Relaxed surfaces of WP (I41md)

Miller indices refer to the conventional cell with roughly a = 3.2 Å, c = 11.2 Å. A slab's termination, or an adsorbate's site, needn't be the most stable one. Unless it was free, the lattice is the bulk crystal's, which may come from another functional.

A (112) slab (14 P and 14 W atoms), relaxed in r2SCAN with the first 12 atoms held:
28
Lattice="4.5531 0 0 0 6.0329 0 0 0 27.7368" pbc="T T F"
P 0 2.598 11.587
P 3.415 5.615 11.587
W 1.138 0.434 11.934
W 2.277 3.451 11.934
P 2.277 1.739 13.695
P 1.138 4.756 13.695
W 0 2.592 14.042
W 3.415 5.608 14.042
P 0 0.88 15.803
P 3.415 3.897 15.803
W 2.277 1.733 16.15
W 1.138 4.749 16.15
P 3.326 1.341 7.255
P 0.089 4.357 7.255
W 1.114 2.201 7.876
W 2.301 5.217 7.876
P 1.117 0.454 9.47
P 2.298 3.471 9.47
W 3.395 1.284 9.807
W 0.02 4.301 9.807
P 1.131 2.999 17.88
P 2.284 6.016 17.88
W 4.549 0.811 18.263
W 3.419 3.828 18.263
W 1.129 2.846 20.148
W 2.286 5.862 20.148
P 3.401 1.993 20.378
P 0.014 5.01 20.378

A (103) slab (12 P and 12 W atoms), relaxed in r2SCAN with the first 8 atoms held:
24
Lattice="3.2196 0 0 -1.6098 7.3848 0 0 0 28.1434" pbc="T T F"
W 0 5.283 12.241
W 1.61 1.064 12.85
P 1.61 3.534 12.857
P 1.61 6.7 13.466
W 0 3.178 14.677
P 1.61 1.429 15.293
W 0 6.344 15.286
P 1.61 4.595 15.902
P 0 0.269 7.581
W 1.61 2.067 7.749
W 1.61 5.341 8.181
P 0 3.664 8.51
W 1.61 0.109 9.723
W 1.61 3.215 10.428
P 1.61 5.739 10.438
P 0 1.453 10.997
W 0 1.025 17.101
W 0 4.214 17.734
P 0 6.66 17.767
P 1.61 2.467 18.266
W 1.61 6.258 19.536
W 0 2.024 19.929
P 0 4.502 20.255
P 1.61 0.418 20.801

A (001) slab (6 P and 6 W atoms), relaxed in r2SCAN with the first 4 atoms held:
12
Lattice="3.2196 0 0 0 3.2196 0 0 0 29.6273" pbc="T T F"
P 1.61 1.61 12.957
W 0 0 13.877
P 1.61 0 15.75
W 0 1.61 16.671
P 0 0 7.276
W 1.61 1.61 8.358
P 0 1.61 10.163
W 1.61 0 11.103
P 0 0 18.528
W 1.61 1.61 19.45
P 0 1.61 21.371
W 1.61 0 21.917

A (110) slab (28 P and 28 W atoms), relaxed in r2SCAN:
56
Lattice="4.5531 0 0 0 11.1736 0 0 0 30.676" pbc="T T F"
P 2.401 10.305 7.297
W 0.094 0.094 7.672
P 3.376 2.042 8.134
P 1.064 7.444 8.401
W 3.409 8.489 8.643
W 1.094 2.61 8.708
P 2.307 4.661 9.323
W 2.309 0.05 9.653
W 0.008 5.573 9.688
P 0.011 10.247 9.716
W 3.366 2.775 10.781
P 3.41 7.397 10.754
W 1.147 8.331 10.779
P 1.1 1.849 10.856
P 0.007 4.633 11.877
W 2.29 5.495 11.87
P 2.265 10.242 11.917
W 4.523 11.172 11.981
P 1.147 7.424 13.039
W 3.423 8.346 13.043
P 3.405 1.893 13.07
W 1.139 2.801 13.097
P 2.29 4.673 14.186
W 0.01 5.567 14.168
P 4.528 10.232 14.222
W 2.254 11.168 14.207
P 3.426 7.445 15.319
W 1.149 8.375 15.323
P 1.127 1.858 15.357
W 3.404 2.789 15.353
P 0.025 4.645 16.454
W 2.299 5.581 16.469
P 2.263 10.26 16.49
W 4.543 11.154 16.508
P 3.406 1.837 17.637
W 1.13 2.759 17.633
P 1.148 7.479 17.606
W 3.415 8.388 17.579
W 0.03 5.585 18.695
P 2.288 4.656 18.759
P 4.546 10.22 18.799
W 2.263 11.082 18.806
P 3.453 7.436 19.82
P 1.143 1.81 19.922
W 3.406 2.745 19.897
W 1.187 8.361 19.895
P 4.542 4.661 20.961
W 2.244 5.637 21.023
W 4.545 11.16 20.989
P 2.246 10.248 21.353
W 1.144 2.902 22.033
W 3.459 8.197 21.968
P 3.489 1.857 22.276
P 1.177 7.629 22.542
W 4.459 5.681 23.004
P 2.152 4.718 23.379
